Relaxed structures from a DFT study of N on O's site next to a vacancy of Mg in MgO (Fm-3m)

They can include metastable forms, forms that only their symmetry keeps from distorting, and reference structures, such as a clean host or a free molecule. Many lattices were held, and may come from another functional. Learned potentials proposed many of the starting structures, and made any amorphous part.

A supercell with the defect (79 Mg, 1 N and 79 O atoms, charge -2, net moment 1 μB), relaxed in HSE06:
159
Lattice="4.2038 8.4076 -8.4076 8.4076 8.4076 4.2038 8.4076 -8.4076 4.2038" pbc="T T T"
Mg 4.199 6.309 -6.305
O 6.306 6.297 -6.306
Mg 6.306 8.396 -6.306
Mg 8.341 10.579 -6.306
Mg 12.621 0.013 -4.193
O 8.403 2.102 -4.205
Mg 10.519 2.111 -4.193
Mg 4.206 4.204 -4.205
O 6.31 4.203 -4.208
Mg 8.407 4.203 -4.206
O 10.485 4.202 -4.221
O 4.207 6.305 -4.207
Mg 6.306 6.309 -4.2
O 8.405 6.305 -4.208
Mg 10.512 6.298 -4.204
O 6.306 8.391 -4.191
Mg 8.398 8.42 -4.215
O 10.506 8.411 -4.205
Mg 12.617 8.392 -4.198
O 8.407 10.512 -4.204
Mg 10.5 10.519 -4.215
O 10.533 12.61 -4.187
Mg 12.612 12.611 -4.202
O 12.614 14.712 -4.2
Mg 12.679 4.212 -4.137
O 8.405 -0.001 -2.1
Mg 10.517 0.01 -2.104
O 12.599 -0.016 -2.102
O 14.713 1.965 -2.102
O 2.103 2.088 -2.123
Mg 4.193 2.111 -2.092
O 6.305 2.101 -2.1
Mg 8.404 2.095 -2.102
O 10.488 2.088 -2.104
Mg 12.677 2.171 -2.103
O 4.221 4.203 -2.126
Mg 6.296 4.204 -2.09
O 8.4 4.203 -2.107
Mg 10.487 4.201 -2.104
O 12.461 4.202 -2.103
Mg 12.63 6.242 -2.103
Mg 16.796 6.243 -2.101
O 6.313 6.307 -2.106
Mg 8.405 6.313 -2.104
O 10.486 6.322 -2.105
N 14.713 6.347 -2.102
O 8.406 8.413 -2.104
Mg 10.511 8.403 -2.107
O 12.604 8.425 -2.103
Mg 14.713 8.45 -2.103
Mg 8.396 10.52 -2.113
O 10.507 10.509 -2.103
Mg 12.603 10.511 -2.105
O 14.713 10.52 -2.102
Mg 10.497 12.612 -2.111
O 12.615 12.611 -2.098
Mg 14.713 12.613 -2.102
Mg 14.713 2.171 -0.066
Mg 12.678 4.212 -0.068
Mg 16.747 4.212 -0.067
Mg 6.303 -2.095 0.002
O 8.408 -2.097 0
Mg 10.512 -2.095 -0.003
O 2.102 -0.016 -0.013
Mg 4.193 0.013 0.009
O 6.304 0.005 0.001
Mg 8.408 0.003 0
O 10.511 0.006 -0.002
Mg 12.622 0.013 -0.01
O 4.204 2.104 0
Mg 6.295 2.113 0.012
O 8.407 2.099 0
Mg 10.52 2.113 -0.012
O 12.611 2.105 0
O 6.33 4.203 -0.012
Mg 8.408 4.203 0
O 10.485 4.203 0.012
Mg 14.713 6.242 -0.019
Mg 6.302 6.298 0.003
O 8.408 6.311 0
Mg 10.513 6.298 -0.003
O 12.583 6.307 0.027
O 16.843 6.307 0.028
Mg 18.914 6.298 -0.001
Mg 8.408 8.41 0
O 10.507 8.407 -0.003
Mg 12.617 8.392 -0.006
O 14.712 8.425 0.007
Mg 16.809 8.392 -0.006
O 18.92 8.411 0
Mg 10.509 10.503 -0.003
O 12.612 10.51 -0.005
Mg 14.711 10.511 0.008
O 10.514 12.611 -0.008
Mg 2.102 2.171 0.066
Mg 4.137 4.212 0.068
O 14.712 4.202 0.15
Mg 6.318 -4.203 2.111
O 8.395 -4.204 2.078
Mg 10.512 -4.207 2.079
Mg 4.208 -2.099 2.101
O 6.301 -2.1 2.094
Mg 8.411 -2.11 2.105
O 10.512 -2.086 2.078
Mg 12.611 -2.109 2.104
O 4.216 -0.017 2.101
Mg 6.298 0.01 2.104
O 8.41 -0.001 2.099
Mg 10.514 -0.004 2.103
O 12.612 0.003 2.099
Mg 14.711 0.01 2.094
O 6.327 2.088 2.103
Mg 8.41 2.095 2.101
O 10.51 2.101 2.099
Mg 12.622 2.111 2.092
O 14.712 2.088 2.123
O 4.354 4.203 2.103
Mg 6.328 4.201 2.104
O 8.415 4.204 2.107
Mg 10.518 4.204 2.089
O 12.594 4.203 2.126
Mg 14.711 4.201 2.124
O 16.828 4.203 2.125
O 6.329 6.322 2.104
Mg 8.41 6.313 2.104
O 10.502 6.307 2.106
Mg 12.612 6.298 2.099
O 14.711 6.322 2.125
Mg 16.812 6.298 2.098
O 18.921 6.307 2.109
O 8.409 8.413 2.103
Mg 10.512 8.418 2.109
O 12.611 8.411 2.104
Mg 14.709 8.403 2.1
O 10.51 -4.204 4.054
O 8.408 -6.303 4.203
Mg 10.51 -2.164 4.222
O 8.38 -2.1 4.176
O 12.639 -2.1 4.176
O 10.51 0.018 4.196
Mg 12.606 -0.015 4.209
O 14.716 -0.001 4.206
O 8.412 2.102 4.205
Mg 10.512 2.103 4.195
O 12.61 2.102 4.208
Mg 14.714 2.096 4.207
O 16.815 2.099 4.204
O 10.505 4.204 4.207
Mg 12.609 4.204 4.204
O 14.708 4.204 4.211
Mg 16.815 4.203 4.204
Mg 10.509 6.309 4.199
O 12.608 6.305 4.206
O 12.619 0.018 6.306
Mg 14.712 -0.004 6.31
Mg 12.62 2.103 6.308
O 14.716 2.101 6.306
Mg 16.827 2.113 6.316
O 12.607 4.203 6.301
